Relaxed structures from a DFT study of interstitial H in amorphous In-Ga oxide (In:Ga = 1:1)

They can include metastable forms and reference structures, such as a clean host or a free molecule. Learned potentials proposed many of the starting structures, and made any amorphous part.

A periodic cell (Ga36HIn36O108, charge +1), relaxed in r2SCAN:
181
Lattice="13.1439 0 0 0 13.1439 0 0 0 13.1439" pbc="T T T"
O 3.747 12.784 0.12
In 10.366 7.368 0.178
O 5.657 7.529 0.166
O 0.073 4.077 0.362
Ga 12.723 9.898 0.415
In 2.692 10.792 0.449
O 12.777 0.88 0.459
Ga 5.295 3.513 0.541
Ga 7.99 0.376 0.605
O 9.416 5.427 0.642
In 7.363 6.356 0.686
O 12.091 6.375 0.817
O 11.435 11.331 0.825
In 8.071 10.117 0.853
Ga 8.254 3.212 1.127
O 6.835 4.385 1.11
O 8.664 8.092 1.109
In 11.275 4.218 1.206
In 0.969 2.417 1.33
O 0.846 11.306 1.327
O 3.332 7.661 1.411
Ga 12.294 12.74 1.697
In 3.775 0.827 1.801
O 7.377 1.706 1.758
O 7.952 12.062 1.77
O 4.68 2.7 2.017
In 5.236 8.564 1.984
O 12.515 9.032 2.052
O 4.165 10.59 2.127
O 9.766 3.07 2.201
O 10.525 0.232 2.394
O 1.908 0.9 2.559
O 6.642 6.937 2.626
O 12.385 2.7 2.657
O 6.875 9.686 2.67
O 1.85 3.694 2.833
In 12.287 7.18 2.846
O 5.318 0.341 3.089
O 9.604 9.975 3.097
In 6.121 11.621 3.066
Ga 10.873 1.816 3.219
In 0.315 10.477 3.218
Ga 6.062 2.121 3.318
O 11.439 5.201 3.307
O 4.134 5.45 3.279
In 2.713 7.096 3.328
In 8.408 8.142 3.36
In 9.39 11.996 3.473
O 12.804 12.461 3.464
H 9.376 3.538 3.725
Ga 5.971 5.574 3.667
O 0.824 6.365 3.695
O 1.995 9.232 3.652
O 6.755 3.924 3.753
Ga 3.336 3.888 3.854
In 0.182 4.31 3.904
Ga 3.591 10.241 3.876
O 10.586 7.559 4.038
O 4.421 8.382 4.006
In 1.326 0.234 4.421
O 8.372 6.206 4.524
O 4.523 2.676 4.572
Ga 10.159 5.733 4.615
O 9.42 3.747 4.701
O 2.555 11.658 4.719
O 7.532 12.011 4.757
O 7.256 1.76 4.88
O 5.099 10.842 4.88
O 10.787 1.385 5.041
In 10.607 9.511 4.969
O 12.711 9.633 4.987
Ga 7.661 3.524 5.327
O 10.426 11.62 5.27
O 5.762 6.142 5.421
O 8.357 8.82 5.398
O 2.402 4.411 5.486
O 12.806 3.275 5.593
O 2.759 7.342 5.68
Ga 4.627 7.565 5.741
In 1.437 9.157 5.689
Ga 6.975 0.284 5.873
In 6.894 10.233 5.904
Ga 11.415 12.998 5.93
O 2.229 1.448 5.952
Ga 4.054 1.802 6.084
O 0.111 13.019 6.134
O 5.138 0.323 6.24
O 10.643 5.256 6.328
In 7.531 6.898 6.303
In 10.913 3.071 6.433
In 3.811 11.783 6.496
Ga 2.424 5.835 6.701
O 5.924 8.431 6.721
In 1.268 3.225 6.861
O 7.256 4.296 6.976
O 10.74 8.905 7.003
O 2.722 10.065 7.039
O 9.161 2.338 7.446
O 0.823 8.255 7.429
O 7.759 13.085 7.53
O 4.028 5.958 7.577
O 10.976 0.126 7.745
Ga 1.032 0.315 7.686
O 4.113 2.623 7.748
O 1.061 5.182 7.732
O 5.442 11.204 7.712
O 7.787 10.062 7.835
Ga 12.284 8.576 7.918
O 8.701 7.135 8.047
Ga 9.215 8.977 8.008
In 5.295 4.373 8.07
O 2.877 13.028 8.133
In 10.54 5.599 8.318
O 0.675 1.993 8.402
Ga 9.312 0.59 8.458
Ga 8.213 3.466 8.541
O 11.557 3.721 8.474
Ga 2.345 8.869 8.463
In 5.883 9.4 8.722
Ga 6.444 12.418 8.675
O 12.023 6.919 8.872
O 4.096 8.425 8.864
O 0.418 12.229 8.896
Ga 3.979 1.19 9.135
O 5.807 0.841 9.348
O 12.005 9.711 9.324
In 11.589 11.791 9.271
Ga 0.567 5.907 9.443
O 5.998 6.132 9.355
O 6.648 3.386 9.523
O 9.026 4.832 9.517
Ga 4.035 6.653 9.489
O 2.054 7.046 9.489
Ga 12.701 2.879 9.644
O 9.51 12.044 9.567
O 9.288 9.08 9.88
O 1.765 9.747 9.947
O 8.963 1.664 10.042
In 2.149 11.731 9.976
O 3.887 4.81 10.061
In 7.878 7.055 10.095
O 6.738 11.318 10.152
O 0.625 4.251 10.411
Ga 8.499 10.729 10.41
O 3.019 2.045 10.45
In 11.365 8.233 10.645
O 6.56 8.643 10.556
O 3.905 12.724 10.612
O 11.934 1.565 10.744
In 6.964 1.712 10.971
In 5.755 4.708 11.059
O 13.081 6.871 11.218
O 9.893 6.819 11.266
O 3.924 7.489 11.439
In 1.843 8.132 11.35
O 11.833 12.034 11.364
In 2.585 3.902 11.469
Ga 10.108 1.915 11.62
O 1.423 12.913 11.596
In 9.309 4.749 11.679
Ga 12.873 0.358 11.829
O 7.419 5.778 11.757
Ga 2.952 0.809 11.881
In 5.379 11.81 11.918
O 5.513 2.789 12.012
Ga 5.312 8.824 11.954
O 3.931 10.178 11.977
O 10.885 3.534 12.19
O 9.013 10.793 12.215
O 6.8 0.141 12.369
O 8.395 2.816 12.399
O 2.051 5.888 12.494
O 11.398 9.012 12.546
Ga 10.434 11.889 12.531
Ga 0.234 5.721 12.705
O 9.668 0.447 12.772
O 1.227 9.393 12.819
O 4.43 4.911 12.855
O 2.54 2.302 13.015
O 6.265 10.178 12.996
Ga 3.753 6.58 13.124

A periodic cell (Ga36HIn36O108, charge +1), relaxed in HSE06:
181
Lattice="13.1439 0 0 0 13.1439 0 0 0 13.1439" pbc="T T T"
O 3.72 12.797 0.118
In 10.361 7.369 0.172
O 5.686 7.584 0.175
O 0.035 4.089 0.381
Ga 12.742 9.885 0.42
O 12.8 0.874 0.466
In 2.707 10.782 0.453
Ga 7.976 0.354 0.601
Ga 5.333 3.53 0.555
O 9.43 5.454 0.63
In 7.35 6.355 0.687
O 12.095 6.4 0.821
In 8.037 10.105 0.812
O 11.475 11.335 0.804
Ga 8.269 3.18 1.124
O 6.883 4.378 1.135
O 8.666 8.1 1.107
In 11.254 4.233 1.201
In 0.968 2.439 1.332
O 0.883 11.276 1.336
O 3.338 7.624 1.427
Ga 12.315 12.736 1.697
In 3.776 0.818 1.804
O 7.394 1.685 1.762
O 7.967 12.035 1.761
O 4.697 2.674 1.992
In 5.228 8.539 2.002
O 12.541 9.029 2.058
O 4.167 10.562 2.125
O 9.776 3.066 2.2
O 10.552 0.213 2.417
O 1.926 0.943 2.574
O 6.636 6.928 2.624
O 6.873 9.681 2.635
O 12.388 2.702 2.659
O 1.839 3.718 2.842
In 12.283 7.186 2.846
O 5.333 0.315 3.049
O 9.623 9.963 3.129
In 6.134 11.604 3.068
Ga 10.881 1.814 3.212
In 0.33 10.467 3.221
Ga 6.048 2.105 3.316
O 11.425 5.213 3.3
O 4.123 5.447 3.332
In 2.71 7.081 3.333
In 8.417 8.161 3.347
O 12.85 12.447 3.446
In 9.399 11.976 3.462
H 9.36 3.535 3.741
Ga 5.966 5.579 3.683
O 0.818 6.374 3.692
O 2.002 9.234 3.677
O 6.709 3.916 3.784
Ga 3.318 3.88 3.877
In 0.158 4.319 3.877
Ga 3.592 10.248 3.876
O 4.406 8.374 4.002
O 10.615 7.568 4.062
In 1.343 0.232 4.416
O 4.479 2.623 4.546
O 8.384 6.243 4.508
Ga 10.158 5.753 4.616
O 9.386 3.756 4.706
O 2.594 11.689 4.708
O 7.534 12.004 4.756
O 7.234 1.746 4.875
O 5.115 10.825 4.87
O 10.798 1.407 5.039
In 10.624 9.516 4.984
O 12.722 9.636 4.987
O 10.442 11.629 5.248
Ga 7.633 3.505 5.334
O 5.789 6.171 5.431
O 8.343 8.833 5.38
O 2.42 4.38 5.518
O 12.771 3.348 5.585
O 2.776 7.318 5.705
Ga 4.636 7.581 5.725
In 1.424 9.104 5.686
Ga 6.957 0.273 5.867
In 6.899 10.24 5.905
Ga 11.407 13.011 5.928
O 2.205 1.452 5.97
Ga 4.034 1.792 6.09
O 0.102 13.043 6.11
O 5.121 0.308 6.226
O 10.588 5.264 6.339
In 7.547 6.954 6.277
In 10.886 3.09 6.418
In 3.817 11.768 6.491
Ga 2.461 5.803 6.718
O 5.919 8.452 6.711
In 1.214 3.239 6.846
O 7.228 4.232 6.99
O 10.732 8.922 7.022
O 2.741 10.032 6.986
O 0.81 8.278 7.447
O 9.18 2.334 7.47
O 7.745 13.096 7.527
O 4.044 5.908 7.611
O 10.962 0.1 7.74
Ga 1.033 0.328 7.657
O 1.075 5.187 7.736
O 5.433 11.205 7.722
O 4.155 2.595 7.752
O 7.776 10.057 7.823
Ga 12.272 8.578 7.94
O 8.67 7.147 8.047
Ga 9.205 8.981 8.028
In 5.312 4.343 8.098
O 2.871 13.02 8.124
In 10.548 5.592 8.325
O 0.662 1.999 8.383
O 11.563 3.727 8.447
Ga 2.368 8.875 8.437
Ga 9.309 0.582 8.458
Ga 8.214 3.459 8.547
In 5.876 9.4 8.71
Ga 6.449 12.414 8.677
O 12.019 6.915 8.889
O 4.104 8.405 8.856
O 0.405 12.232 8.856
Ga 3.984 1.178 9.132
O 11.99 9.704 9.348
In 11.589 11.79 9.269
O 5.803 0.82 9.377
Ga 0.583 5.911 9.445
O 5.99 6.109 9.388
O 6.66 3.384 9.546
O 9.04 4.827 9.513
Ga 4.036 6.636 9.491
O 2.06 7.057 9.486
O 9.513 12.03 9.549
Ga 12.688 2.881 9.626
O 9.265 9.08 9.89
O 1.803 9.779 9.909
In 2.122 11.766 9.952
O 8.95 1.643 10.051
O 3.883 4.812 10.108
In 7.858 7.058 10.094
O 6.746 11.316 10.147
O 3.029 2.034 10.443
O 0.614 4.248 10.388
Ga 8.503 10.737 10.417
O 6.526 8.629 10.534
O 3.881 12.716 10.613
In 11.379 8.22 10.663
O 11.927 1.597 10.752
In 6.954 1.718 10.981
In 5.758 4.714 11.081
O 13.131 6.881 11.233
O 9.905 6.824 11.262
In 1.856 8.189 11.309
O 11.812 12.075 11.349
In 2.547 3.876 11.435
O 3.892 7.503 11.466
Ga 10.086 1.919 11.623
O 1.399 12.941 11.556
In 9.306 4.762 11.68
Ga 12.858 0.385 11.829
O 7.433 5.79 11.759
Ga 2.93 0.811 11.879
In 5.363 11.827 11.892
O 5.526 2.808 12.027
Ga 5.309 8.837 11.956
O 3.93 10.184 11.993
O 10.854 3.536 12.198
O 9.031 10.794 12.216
O 6.783 0.146 12.367
O 8.391 2.816 12.396
O 2.073 5.771 12.53
Ga 10.442 11.898 12.539
O 11.411 8.997 12.553
Ga 0.251 5.731 12.73
O 9.659 0.446 12.78
O 1.235 9.398 12.799
O 4.553 4.98 12.901
O 6.277 10.22 12.932
O 2.493 2.317 12.982
Ga 3.723 6.568 13.12

A periodic cell (Ga36In36O108), relaxed in r2SCAN:
180
Lattice="13.1439 0 0 0 13.1439 0 0 0 13.1439" pbc="T T T"
O 3.769 12.787 0.134
In 10.384 7.425 0.163
O 5.662 7.523 0.166
O 0.077 4.083 0.363
Ga 12.755 9.962 0.417
In 2.722 10.742 0.444
O 12.707 0.914 0.516
Ga 5.272 3.508 0.52
Ga 7.995 0.386 0.63
O 9.418 5.509 0.579
In 7.385 6.372 0.653
O 12.096 6.403 0.79
In 8.071 10.141 0.897
O 11.407 11.435 0.93
Ga 8.205 3.23 1.085
O 6.801 4.415 1.056
O 8.67 8.123 1.103
In 11.273 4.223 1.156
O 0.914 11.232 1.309
In 0.918 2.411 1.373
O 3.345 7.66 1.402
O 7.326 1.728 1.727
In 3.753 0.834 1.813
O 7.934 12.078 1.8
Ga 11.983 12.978 1.84
O 4.665 2.706 2.008
O 9.769 3.078 1.96
In 5.252 8.548 1.997
O 12.46 9.048 2.027
O 4.19 10.578 2.128
O 10.345 0.438 2.597
O 1.896 0.922 2.591
O 6.685 6.921 2.63
O 12.298 2.694 2.736
O 6.871 9.682 2.696
O 1.844 3.714 2.819
In 12.267 7.197 2.842
O 5.305 0.344 3.095
O 9.57 10.008 3.123
In 6.106 11.625 3.071
O 11.465 5.218 3.241
In 0.278 10.508 3.174
Ga 6.069 2.116 3.317
O 4.153 5.446 3.258
In 2.709 7.09 3.315
In 8.432 8.093 3.34
Ga 10.596 2.144 3.443
O 12.754 12.477 3.453
O 1.982 9.243 3.627
In 9.363 12.028 3.562
O 6.791 3.894 3.693
Ga 5.998 5.541 3.657
O 0.815 6.376 3.684
Ga 3.342 3.884 3.832
In 0.165 4.299 3.892
Ga 3.575 10.242 3.866
O 10.504 7.509 3.99
O 4.413 8.369 3.999
In 1.282 0.231 4.431
O 4.533 2.679 4.561
O 9.663 3.542 4.649
Ga 10.151 5.545 4.552
O 8.361 5.995 4.555
O 2.558 11.675 4.699
O 7.513 11.999 4.786
O 7.301 1.752 4.859
In 10.595 9.469 4.947
O 12.695 9.584 4.924
O 5.086 10.827 4.883
O 10.86 1.334 5.176
Ga 7.873 3.538 5.169
O 10.428 11.569 5.328
O 5.758 6.119 5.405
O 8.329 8.721 5.369
O 2.428 4.397 5.477
O 12.825 3.32 5.617
O 2.754 7.336 5.668
Ga 4.628 7.543 5.731
In 1.421 9.15 5.655
Ga 6.992 0.305 5.891
O 2.23 1.442 5.942
In 6.889 10.174 5.855
Ga 11.434 12.942 5.991
Ga 4.056 1.8 6.069
O 5.149 0.326 6.237
O 0.144 12.927 6.175
O 10.653 5.268 6.315
In 7.551 6.807 6.298
In 10.933 3.051 6.471
In 3.808 11.788 6.488
Ga 2.422 5.823 6.68
O 5.923 8.403 6.712
In 1.287 3.212 6.863
O 7.33 4.284 6.88
O 10.732 8.904 6.994
O 2.713 10.061 7.003
O 0.815 8.265 7.407
O 9.195 2.302 7.513
O 4.033 5.944 7.549
O 7.767 13.082 7.549
Ga 1.036 0.294 7.721
O 4.118 2.625 7.736
O 1.075 5.17 7.727
O 5.407 11.205 7.741
O 11.002 0.075 7.809
O 7.773 10.063 7.785
Ga 12.276 8.57 7.906
In 5.333 4.37 7.992
O 8.701 7.147 8.038
Ga 9.205 8.99 7.999
O 2.884 13.029 8.14
In 10.548 5.603 8.297
O 0.666 1.983 8.403
Ga 2.345 8.873 8.435
Ga 9.33 0.574 8.493
Ga 8.208 3.496 8.471
O 11.575 3.732 8.505
In 5.877 9.389 8.695
Ga 6.443 12.408 8.677
O 4.09 8.408 8.835
O 12.031 6.919 8.857
O 0.435 12.232 8.96
Ga 3.98 1.193 9.14
O 6.003 6.119 9.303
O 12.014 9.706 9.316
In 11.604 11.785 9.33
O 5.804 0.831 9.358
Ga 0.565 5.891 9.431
O 6.654 3.381 9.468
O 9.016 4.848 9.483
Ga 4.033 6.635 9.456
O 2.05 7.036 9.467
O 9.521 12.026 9.604
Ga 12.703 2.863 9.673
O 9.276 9.098 9.868
O 1.784 9.738 9.93
O 3.881 4.811 10.05
In 2.16 11.72 10.025
O 8.981 1.603 10.09
In 7.879 7.057 10.065
O 6.745 11.314 10.159
O 0.641 4.243 10.414
Ga 8.5 10.731 10.444
O 3.018 2.041 10.462
O 6.552 8.636 10.532
In 11.384 8.243 10.646
O 3.904 12.728 10.631
O 11.958 1.536 10.777
In 6.985 1.712 10.96
In 5.755 4.693 11.018
O 9.893 6.855 11.244
O 13.067 6.859 11.197
In 1.845 8.106 11.326
O 3.94 7.488 11.424
O 11.852 12.003 11.431
In 2.589 3.903 11.478
Ga 10.108 1.925 11.636
In 9.31 4.774 11.646
O 7.403 5.786 11.716
O 1.424 12.905 11.652
Ga 12.873 0.342 11.904
Ga 2.952 0.811 11.905
Ga 5.325 8.821 11.946
In 5.395 11.821 11.93
O 5.514 2.786 11.988
O 3.951 10.181 11.962
O 10.898 3.567 12.107
O 9.011 10.8 12.249
O 6.826 0.141 12.369
O 8.385 2.847 12.354
O 2.042 5.922 12.48
O 11.405 9.093 12.534
Ga 10.434 11.889 12.578
Ga 0.231 5.73 12.701
O 9.684 0.462 12.821
O 4.389 4.892 12.823
O 1.225 9.367 12.777
O 2.505 2.296 13.032
O 6.28 10.17 12.995
Ga 3.76 6.581 13.108

A periodic cell (Ga36HIn36O108, net moment 1 μB), relaxed in r2SCAN:
181
Lattice="13.1439 0 0 0 13.1439 0 0 0 13.1439" pbc="T T T"
In 10.406 7.483 0.128
O 3.815 12.669 0.106
O 6.223 8.046 0.283
Ga 12.747 10.097 0.319
O 0.184 4.136 0.352
Ga 5.068 3.634 0.493
In 2.95 10.666 0.471
Ga 7.942 0.405 0.595
O 12.607 1.014 0.555
O 9.402 5.564 0.572
In 7.693 10.078 0.597
In 7.464 6.434 0.674
O 12.04 6.376 0.782
O 6.683 4.492 0.896
O 11.475 11.502 0.871
Ga 8.13 3.303 1.064
In 11.299 4.213 1.144
O 8.779 8.28 1.085
In 0.962 2.42 1.344
H 4.911 5.969 1.298
O 1.13 11.069 1.307
O 3.592 7.61 1.477
In 3.745 0.868 1.7
O 7.304 1.762 1.677
O 7.905 12.035 1.669
O 9.719 3.13 1.926
O 12.562 9.028 1.881
Ga 11.957 13.035 1.87
O 4.652 2.734 1.992
In 5.368 8.491 2.162
O 4.306 10.539 2.162
O 1.899 0.893 2.54
O 10.325 0.47 2.611
O 6.959 9.765 2.637
O 12.284 2.744 2.687
O 6.858 6.927 2.725
O 1.876 3.698 2.822
In 12.262 7.223 2.804
O 5.283 0.394 3.049
In 6.143 11.699 3.025
In 0.352 10.458 3.109
O 11.496 5.247 3.237
In 8.552 8.322 3.233
O 9.774 10.079 3.211
Ga 6.1 2.156 3.264
O 4.2 5.448 3.291
In 2.749 7.069 3.333
Ga 10.582 2.197 3.434
O 12.797 12.428 3.404
O 6.871 3.931 3.534
O 0.83 6.387 3.609
O 2.066 9.198 3.582
In 9.395 12.05 3.588
Ga 6.047 5.551 3.685
Ga 3.375 3.87 3.829
In 0.189 4.314 3.868
Ga 3.638 10.22 3.88
O 10.469 7.5 3.981
O 4.484 8.369 4.101
In 1.316 0.203 4.401
O 4.665 2.779 4.561
O 9.766 3.516 4.633
Ga 10.217 5.562 4.575
O 2.566 11.622 4.697
O 7.371 1.839 4.782
O 8.388 5.698 4.802
O 12.777 9.504 4.841
O 5.15 10.884 4.83
O 7.56 12.049 4.757
In 10.697 9.509 4.992
Ga 7.94 3.704 5.081
O 10.967 1.341 5.154
O 8.285 8.695 5.299
O 5.788 6.094 5.438
O 10.477 11.603 5.39
O 2.473 4.402 5.481
O 12.898 3.326 5.598
O 2.752 7.266 5.603
In 1.489 9.089 5.605
O 2.305 1.532 5.722
Ga 7.056 0.402 5.815
Ga 4.626 7.484 5.824
In 6.891 10.189 5.84
Ga 4.11 1.799 5.971
Ga 11.499 12.974 6.016
O 5.223 0.357 6.22
O 0.219 12.914 6.205
O 10.816 5.274 6.303
In 7.564 6.863 6.299
In 3.852 11.789 6.442
In 11.014 3.06 6.455
Ga 2.411 5.81 6.687
In 1.356 3.152 6.829
O 5.929 8.402 6.758
O 7.288 4.198 6.883
O 2.948 9.895 6.865
O 10.839 8.88 6.974
O 0.932 8.198 7.376
O 7.758 0.109 7.53
O 9.305 2.363 7.54
O 4.045 6.054 7.523
O 5.503 11.197 7.62
O 4.132 2.636 7.658
O 7.86 10.057 7.725
O 11.045 0.147 7.823
Ga 1.063 0.195 7.81
O 1.149 5.114 7.795
In 5.354 4.398 7.936
Ga 12.402 8.571 7.913
O 2.934 13.094 7.915
O 8.783 7.159 7.999
Ga 9.297 8.992 7.959
In 10.628 5.608 8.282
Ga 2.508 8.849 8.347
O 0.742 1.935 8.399
Ga 8.225 3.527 8.437
Ga 9.359 0.653 8.488
O 11.694 3.768 8.51
Ga 6.467 12.455 8.564
In 5.939 9.415 8.689
O 12.097 6.946 8.829
Ga 3.935 1.191 8.924
O 0.407 12.174 9.028
O 4.157 8.442 9.071
O 6.083 6.136 9.187
O 11.998 9.733 9.273
In 11.538 11.801 9.296
O 6.667 3.373 9.441
O 9.067 4.861 9.457
Ga 0.672 5.824 9.512
Ga 4.086 6.588 9.483
O 9.474 12.051 9.508
O 5.607 0.623 9.551
Ga 12.776 2.844 9.656
O 2.183 6.925 9.673
O 1.612 9.544 9.704
O 9.32 9.109 9.824
O 3.977 4.677 9.916
In 7.962 7.104 10.021
O 6.765 11.317 10.009
O 8.935 1.624 10.092
Ga 8.507 10.727 10.344
O 3.07 1.757 10.416
O 0.824 4.122 10.446
O 6.638 8.677 10.524
In 1.581 11.354 10.543
In 11.443 8.228 10.603
O 11.877 1.604 10.739
O 3.532 12.21 10.726
In 6.922 1.868 10.945
In 5.807 4.883 10.971
O 13.022 6.704 11.138
O 9.932 6.879 11.21
In 2.763 3.594 11.328
In 1.8 8.255 11.359
O 11.711 12.086 11.397
O 4.565 6.868 11.543
Ga 10.033 1.968 11.633
In 9.347 4.826 11.635
In 5.406 12.048 11.591
O 7.467 5.876 11.692
O 1.194 12.996 11.74
Ga 12.671 0.45 11.949
Ga 2.867 0.561 11.869
O 5.4 3.027 11.921
Ga 5.341 8.686 11.912
O 10.884 3.572 12.166
O 3.559 9.29 12.161
O 0.917 9.998 12.152
O 8.91 10.816 12.176
O 6.764 0.297 12.306
O 8.343 2.924 12.321
O 11.411 9.121 12.468
Ga 10.34 11.879 12.593
Ga 0.259 5.799 12.745
O 5.926 10.422 12.692
O 9.631 0.479 12.81
O 1.81 6.77 12.849
O 2.565 2.057 13.027
O 3.628 4.643 13.005
Ga 3.597 6.483 13.133

A periodic cell (Ga36HIn36O108, net moment 1 μB), relaxed in HSE06:
181
Lattice="13.1439 0 0 0 13.1439 0 0 0 13.1439" pbc="T T T"
In 10.382 7.459 0.116
O 3.836 12.675 0.156
O 6.233 8.054 0.287
Ga 12.743 10.055 0.275
O 0.175 4.137 0.373
Ga 5.088 3.672 0.525
In 3.041 10.691 0.484
Ga 7.921 0.409 0.596
O 12.625 1.014 0.58
O 9.383 5.563 0.567
In 7.686 10.075 0.593
In 7.457 6.438 0.678
O 12.023 6.366 0.762
O 11.5 11.495 0.849
O 6.708 4.498 0.919
Ga 8.149 3.304 1.057
In 11.299 4.215 1.139
O 8.778 8.282 1.083
O 1.173 10.957 1.227
In 0.968 2.438 1.36
H 4.948 5.974 1.358
O 3.613 7.527 1.476
In 3.747 0.894 1.719
O 7.322 1.772 1.681
O 7.897 12.037 1.665
O 9.733 3.136 1.925
O 12.549 9.014 1.853
Ga 11.973 13.014 1.87
O 4.673 2.735 1.993
In 5.364 8.47 2.16
O 4.322 10.501 2.179
O 10.367 0.466 2.638
O 1.911 0.936 2.561
O 6.949 9.761 2.613
O 12.289 2.779 2.691
O 6.858 6.928 2.731
O 1.869 3.725 2.849
In 12.241 7.229 2.793
O 5.306 0.384 3.017
In 6.138 11.687 3.026
In 0.381 10.422 3.05
In 8.553 8.338 3.219
O 9.751 10.095 3.203
Ga 6.1 2.152 3.269
O 11.484 5.273 3.252
O 4.186 5.442 3.347
In 2.751 7.047 3.323
Ga 10.601 2.213 3.435
O 12.874 12.384 3.351
O 6.842 3.931 3.57
O 0.82 6.425 3.616
O 2.071 9.195 3.595
In 9.374 12.062 3.561
Ga 6.042 5.557 3.697
Ga 3.362 3.867 3.869
In 0.172 4.346 3.851
Ga 3.638 10.21 3.9
O 10.459 7.518 3.984
O 4.454 8.344 4.083
In 1.337 0.185 4.395
O 4.627 2.733 4.554
O 9.753 3.515 4.634
Ga 10.207 5.572 4.596
O 2.646 11.685 4.643
O 7.558 12.051 4.748
O 7.365 1.834 4.782
O 8.382 5.693 4.822
O 12.765 9.468 4.77
O 5.172 10.854 4.823
In 10.702 9.552 4.961
Ga 7.929 3.703 5.092
O 11.041 1.387 5.157
O 8.269 8.705 5.271
O 10.499 11.652 5.317
O 5.8 6.118 5.442
O 2.484 4.371 5.534
O 12.873 3.452 5.615
In 1.424 8.968 5.571
O 2.754 7.233 5.653
Ga 7.041 0.399 5.806
O 2.278 1.521 5.752
Ga 4.627 7.494 5.802
In 6.899 10.189 5.823
Ga 4.088 1.785 5.988
Ga 11.503 12.995 6.009
O 5.212 0.343 6.195
O 0.223 12.897 6.187
O 10.746 5.27 6.344
In 7.565 6.899 6.276
In 3.862 11.785 6.417
In 11.001 3.086 6.45
Ga 2.448 5.766 6.736
O 5.918 8.423 6.726
O 2.912 9.899 6.733
In 1.308 3.147 6.819
O 7.264 4.148 6.894
O 10.81 9.104 6.973
O 0.884 8.269 7.415
O 7.744 0.124 7.524
O 9.334 2.382 7.568
O 4.072 5.979 7.552
O 5.461 11.198 7.65
O 4.172 2.59 7.679
O 7.827 10.091 7.705
O 11.025 0.143 7.806
Ga 1.086 0.183 7.779
O 1.168 5.108 7.857
Ga 12.349 8.7 7.926
Ga 9.267 9.024 7.949
O 2.949 13.065 7.912
In 5.365 4.352 7.972
O 8.697 7.226 7.993
In 10.7 5.58 8.332
Ga 2.535 8.929 8.255
O 0.75 1.915 8.371
Ga 8.233 3.545 8.438
Ga 9.349 0.665 8.487
O 11.758 3.767 8.53
Ga 6.478 12.434 8.557
In 5.935 9.406 8.663
O 11.797 7.184 8.81
Ga 3.951 1.151 8.929
O 4.154 8.4 8.948
O 0.402 12.223 9.034
O 6.083 6.113 9.207
O 12.05 9.831 9.331
In 11.534 11.852 9.303
O 9.087 4.877 9.446
O 6.691 3.372 9.465
Ga 4.112 6.577 9.476
O 9.47 12.085 9.507
O 5.62 0.589 9.565
Ga 0.868 5.646 9.646
Ga 12.817 2.798 9.665
O 1.779 9.598 9.686
O 2.231 6.879 9.764
O 9.316 9.161 9.81
O 3.998 4.65 9.943
In 7.939 7.097 10.01
O 6.78 11.312 10.009
O 8.929 1.625 10.102
Ga 8.522 10.765 10.353
O 3.13 1.686 10.451
O 0.955 3.952 10.488
O 6.597 8.657 10.491
In 1.523 11.367 10.546
In 11.346 8.28 10.569
O 11.884 1.621 10.765
O 3.515 12.145 10.81
In 6.919 1.874 10.956
In 5.815 4.885 10.981
O 12.928 6.448 11.01
O 9.862 6.905 11.221
In 1.853 8.301 11.318
In 2.88 3.508 11.376
O 11.685 12.133 11.399
O 4.559 6.878 11.545
Ga 10.019 1.979 11.636
In 9.336 4.843 11.632
In 5.426 12.047 11.563
O 7.453 5.877 11.696
O 1.184 12.997 11.757
Ga 2.871 0.513 11.908
O 5.396 3.048 11.946
Ga 5.348 8.677 11.918
Ga 12.669 0.466 11.973
O 0.802 9.952 12.023
O 10.853 3.584 12.174
O 3.561 9.267 12.216
O 8.913 10.834 12.187
O 6.751 0.306 12.304
O 8.333 2.935 12.317
O 11.39 9.069 12.456
Ga 10.336 11.904 12.607
Ga 0.218 5.77 12.694
O 5.931 10.424 12.672
O 9.617 0.494 12.825
O 1.746 6.797 12.781
O 3.636 4.661 13.032
O 2.582 2.031 13.056
Ga 3.529 6.492 13.087
